Relaxed surfaces of P2AsB3 (Cmc21)

Miller indices refer to the conventional cell with roughly a = 9.7 Å, b = 5.6 Å, c = 5.4 Å. A slab's termination, or an adsorbate's site, needn't be the most stable one. Unless it was free, the lattice is the bulk crystal's, which may come from another functional.

A (010) slab (8 As, 24 B and 16 P atoms), relaxed in r2SCAN+rVV10:
48
Lattice="5.3792 0 0 0 9.7268 0 0 0 23.3101" pbc="T T F"
As 5.372 4.863 6.874
P 5.342 1.636 6.981
P 5.342 8.091 6.981
B 3.547 1.685 7.293
B 3.547 8.042 7.293
B 3.488 4.863 7.371
B 0.585 0 7.813
As 2.631 0 7.836
B 0.678 3.197 7.908
P 2.647 3.241 7.884
B 0.678 6.53 7.908
P 2.647 6.486 7.884
As 5.36 0 9.804
B 3.396 3.185 9.761
P 5.372 3.236 9.762
B 3.396 6.542 9.761
P 5.372 6.491 9.762
B 3.304 0 9.865
B 0.6 4.863 10.641
P 2.677 1.638 10.721
As 2.662 4.863 10.707
P 2.677 8.089 10.721
B 0.693 1.691 10.754
B 0.693 8.035 10.754
P 5.366 1.638 12.589
B 3.382 1.691 12.556
As 5.352 4.863 12.604
B 3.382 8.035 12.556
P 5.366 8.089 12.589
B 3.289 4.863 12.669
B 0.614 0 13.445
As 2.67 0 13.506
B 0.707 3.185 13.549
P 2.682 3.236 13.548
B 0.707 6.542 13.549
P 2.682 6.491 13.548
B 3.367 3.197 15.402
P 5.336 3.241 15.426
B 3.367 6.53 15.402
P 5.336 6.486 15.426
B 3.275 0 15.497
As 5.321 0 15.474
B 0.799 4.863 15.939
B 0.858 1.685 16.017
B 0.858 8.042 16.017
P 2.652 1.636 16.329
P 2.652 8.091 16.329
As 2.682 4.863 16.436

A (110) slab (6 As, 18 B and 12 P atoms), relaxed in r2SCAN+rVV10:
36
Lattice="5.3792 0 0 0 5.6158 0 0 0 26.8528" pbc="T T F"
As 5.349 3.216 6.815
P 2.637 5.171 6.92
B 3.452 3.505 7.301
B 0.822 4.969 7.286
B 3.391 0.502 8.492
P 5.353 0.493 8.541
B 0.697 2.305 8.588
P 2.666 2.31 8.56
B 0.611 5.107 10.126
B 3.393 3.208 10.182
P 5.374 3.255 10.16
As 2.672 5.147 10.178
As 5.36 0.479 11.823
B 0.698 2.416 11.791
P 2.683 2.355 11.802
B 3.294 0.504 11.88
B 3.392 3.316 13.359
P 5.376 3.285 13.401
B 0.703 5.108 13.494
P 2.687 5.139 13.451
B 0.605 2.304 14.973
As 2.671 2.329 15.029
B 3.387 0.392 15.062
P 5.373 0.452 15.05
B 3.3 3.317 16.727
As 5.362 3.277 16.674
B 0.703 5.216 16.67
P 2.684 5.169 16.693
B 3.387 0.503 18.265
P 5.356 0.498 18.292
P 2.663 2.315 18.312
B 0.701 2.306 18.361
B 3.512 3.454 19.567
B 0.762 4.919 19.551
P 5.326 3.253 19.933
As 2.659 5.208 20.038

A (310) slab (8 As, 24 B and 16 P atoms), relaxed in r2SCAN+rVV10:
48
Lattice="5.3792 0 0 0 9.727 0 0 0 23.3161" pbc="T T F"
As 2.693 4.036 6.839
P 2.645 0.807 7.028
P 2.652 7.313 6.986
B 0.812 3.985 7.313
B 0.857 7.357 7.294
B 0.846 0.807 7.353
B 3.371 8.915 7.821
P 5.337 8.926 7.849
B 3.367 2.387 7.912
P 5.337 2.403 7.886
B 3.27 5.717 7.908
As 5.321 5.685 7.878
B 0.707 2.493 9.762
P 2.683 2.456 9.766
P 2.679 5.667 9.791
B 0.616 8.856 9.755
As 2.673 8.902 9.785
B 0.703 5.672 9.874
B 3.382 4.054 10.646
As 5.354 0.825 10.73
P 5.365 4.051 10.7
P 5.365 7.282 10.724
B 3.29 0.881 10.757
B 3.382 7.227 10.759
P 2.676 0.813 12.616
B 0.6 3.982 12.559
As 2.664 4.039 12.586
P 2.676 7.308 12.592
B 0.692 7.364 12.557
B 0.692 0.809 12.67
B 3.393 8.919 13.442
As 5.362 5.688 13.531
P 5.369 8.924 13.525
B 3.397 2.371 13.555
P 5.372 2.408 13.55
B 3.305 5.734 13.561
B 0.677 2.477 15.404
P 2.648 2.461 15.43
B 0.581 8.873 15.408
As 2.631 8.906 15.438
B 0.681 5.675 15.495
P 2.648 5.664 15.467
B 3.501 0.878 16.003
B 3.536 4.056 15.963
B 3.547 7.233 16.022
P 5.335 4.056 16.288
P 5.342 7.277 16.331
As 0.004 0.828 16.478

A (100) slab (6 As, 18 B and 12 P atoms), relaxed in r2SCAN+rVV10 with the first 12 atoms held:
36
Lattice="5.3792 0 0 0 5.6159 0 0 0 26.8342" pbc="T T F"
P 0.006 0.926 11.803
P 2.695 4.69 11.803
B 3.399 0.901 11.853
B 0.71 4.715 11.853
B 0.71 1.907 13.345
B 3.399 3.709 13.345
P 2.695 1.882 13.395
P 0.006 3.734 13.395
B 3.304 1.012 15.031
As 5.37 0.951 15.031
B 0.615 4.604 15.031
As 2.681 4.665 15.031
P 2.64 1.877 6.91
P 5.329 3.738 6.91
B 0.824 2.096 7.278
B 3.514 3.52 7.278
B 3.397 0.905 8.464
P 5.363 0.903 8.508
B 0.708 4.711 8.464
P 2.673 4.713 8.508
B 0.621 1.801 10.163
As 2.684 1.85 10.167
B 3.31 3.815 10.163
As 5.373 3.766 10.167
B 0.716 1.916 16.706
P 2.696 1.876 16.679
P 0.006 3.74 16.679
B 3.406 3.7 16.706
B 3.401 0.899 18.234
B 0.712 4.717 18.234
P 5.368 0.914 18.257
P 2.678 4.702 18.257
B 0.782 2.053 19.544
B 3.472 3.563 19.544
As 2.68 1.785 20.023
As 5.37 3.831 20.023
